Relaxed structures: Al0.125Ga0.875N/Al0.5625Ga0.4375N on AlN(0001)

Each layer is strained to the substrate's lattice, and an alloy is one quasirandom cell.

A superlattice of the two layers (Al18Ga30N48), relaxed in r2SCAN:
96
Lattice="6.204 0 0 -3.102 5.3728 0 0 0 30.9408" pbc="T T T"
N 1.513 0.916 0.634
N -0.001 3.536 0.63
N 3.101 3.579 0.619
N 4.688 0.915 0.694
Al 0.006 1.796 1.311
Ga 3.094 1.791 1.31
Ga -1.548 4.475 1.301
Ga 1.546 4.467 1.313
N 0.004 1.831 3.207
N 3.099 1.792 3.247
N -1.517 4.458 3.256
N 1.518 4.455 3.263
Ga 1.543 0.897 3.906
Ga 4.662 0.898 3.898
Al 0 3.575 3.89
Ga 3.103 3.584 3.915
N 4.655 0.896 5.846
N 0 3.579 5.785
N 1.55 0.895 5.851
N 3.103 3.581 5.859
Ga 0 1.799 6.512
Ga 3.103 1.788 6.525
Ga -1.541 4.473 6.513
Ga 1.542 4.474 6.509
N 0.001 1.794 8.457
N 3.103 1.788 8.475
N -1.545 4.477 8.464
N 1.546 4.477 8.462
Ga 1.547 0.895 9.144
Ga 4.659 0.895 9.144
Ga 0.001 3.579 9.148
Ga 3.102 3.585 9.134
N 1.515 0.914 11.1
N 4.691 0.913 11.1
N 0.001 3.543 11.099
N 3.102 3.587 11.082
Al 0.001 1.793 11.747
Ga 3.103 1.788 11.742
Ga -1.547 4.479 11.759
Ga 1.548 4.479 11.761
N 0 1.83 13.645
N 3.104 1.788 13.681
N -1.515 4.462 13.712
N 1.518 4.462 13.716
Al 0 3.571 14.335
Ga 1.544 0.903 14.352
Ga 4.662 0.904 14.356
Ga 3.104 3.581 14.351
N -0.001 3.535 16.227
N 1.549 0.933 16.308
N 4.656 0.934 16.319
N 3.104 3.541 16.29
Al 0.003 1.796 16.925
Al 3.1 1.789 16.928
Ga -1.543 4.471 16.93
Ga 1.544 4.468 16.924
N 0.035 1.816 18.819
N 3.067 1.814 18.815
N 1.55 4.435 18.872
N -1.55 4.474 18.888
Al 1.554 0.9 19.457
Ga 4.651 0.902 19.468
Al -0.002 3.579 19.478
Al 3.104 3.575 19.478
N 1.585 0.88 21.343
N 4.62 0.881 21.411
N -0.002 3.617 21.364
N 3.103 3.579 21.378
Ga 0.009 1.791 22.016
Al 3.092 1.793 22
Al -1.552 4.484 21.987
Al 1.552 4.472 21.991
N 3.063 1.772 23.888
N -1.553 4.524 23.884
N 1.55 4.48 23.874
N 0.034 1.771 23.953
Al 1.557 0.895 24.568
Ga 4.642 0.897 24.576
Ga -0.005 3.592 24.563
Ga 3.104 3.582 24.554
N 1.555 0.932 26.468
N 4.649 0.934 26.534
N -0.004 3.549 26.504
N 3.105 3.544 26.501
Al 0.009 1.788 27.125
Al 3.093 1.787 27.137
Ga -1.551 4.487 27.153
Ga 1.55 4.476 27.153
N 0.038 1.809 29.017
N 3.064 1.807 29.032
N 1.549 4.439 29.095
N -1.55 4.48 29.11
Al 1.546 0.903 29.682
Ga 4.658 0.905 29.689
Al -0.002 3.57 29.684
Al 3.103 3.575 29.681

A superlattice of the two layers (Al18Ga30N48), relaxed in r2SCAN:
96
Lattice="6.204 0 0 -3.102 5.3728 0 0 0 30.9408" pbc="T T T"
N 3.099 1.791 0.597
N -1.517 4.456 0.606
N 1.517 4.452 0.612
N 0.002 1.828 0.679
Ga 1.558 0.886 1.295
Ga 4.645 0.887 1.289
Al -0.001 3.59 1.284
Ga 3.103 3.582 1.284
N 1.554 0.893 3.238
N 4.649 0.893 3.235
N -0.001 3.588 3.176
N 3.102 3.582 3.236
Ga -0.001 1.8 3.887
Ga 3.102 1.79 3.914
Ga -1.544 4.473 3.904
Ga 1.543 4.474 3.901
N 0 1.794 5.836
N 3.102 1.788 5.863
N -1.547 4.477 5.854
N 1.547 4.478 5.852
Ga 1.545 0.897 6.531
Ga 4.659 0.897 6.53
Ga 0 3.577 6.533
Ga 3.102 3.584 6.521
N 1.514 0.915 8.487
N 4.691 0.914 8.487
N 0.001 3.541 8.481
N 3.102 3.585 8.466
Al 0 1.794 9.135
Ga 3.103 1.789 9.13
Ga -1.547 4.477 9.138
Ga 1.548 4.477 9.14
N 0 1.832 11.034
N 3.103 1.791 11.071
N -1.516 4.459 11.089
N 1.517 4.46 11.092
Ga 1.543 0.898 11.728
Ga 4.662 0.899 11.734
Al 0 3.575 11.72
Ga 3.103 3.585 11.736
N -0.002 3.58 13.615
N 1.548 0.895 13.675
N 4.656 0.897 13.685
N 3.104 3.584 13.678
Ga 0.003 1.802 14.349
Ga 3.099 1.794 14.348
Ga -1.543 4.473 14.346
Ga 1.543 4.469 14.341
N 0.034 1.815 16.303
N 3.068 1.813 16.297
N 1.55 4.434 16.296
N -1.55 4.474 16.313
Al 1.554 0.892 16.91
Ga 4.65 0.894 16.922
Al -0.002 3.586 16.922
Al 3.104 3.583 16.923
N 1.586 0.876 18.794
N -0.001 3.622 18.811
N 3.103 3.582 18.826
N 4.62 0.878 18.864
Al 3.093 1.793 19.448
Al -1.552 4.483 19.441
Al 1.552 4.472 19.445
Ga 0.01 1.792 19.459
N 3.064 1.771 21.337
N -1.552 4.522 21.336
N 1.55 4.479 21.327
N 0.035 1.771 21.399
Al 1.557 0.894 22.017
Ga 4.644 0.897 22.024
Ga -0.004 3.589 22.017
Ga 3.104 3.58 22.005
N 1.554 0.932 23.919
N 3.105 3.543 23.947
N 4.651 0.933 23.985
N -0.003 3.547 23.958
Al 0.01 1.787 24.581
Al 3.093 1.788 24.584
Ga -1.553 4.485 24.602
Ga 1.554 4.474 24.601
N 0.038 1.809 26.479
N 3.064 1.812 26.477
N 1.554 4.436 26.541
N -1.554 4.478 26.556
Al 1.553 0.899 27.132
Ga 4.653 0.902 27.133
Al -0.001 3.576 27.133
Al 3.104 3.575 27.145
N 1.584 0.877 29.02
N 0 3.617 29.016
N 3.103 3.579 29.044
N 4.622 0.877 29.077
Ga 0.007 1.796 29.682
Al 3.096 1.794 29.66
Al -1.548 4.475 29.651
Al 1.549 4.467 29.661
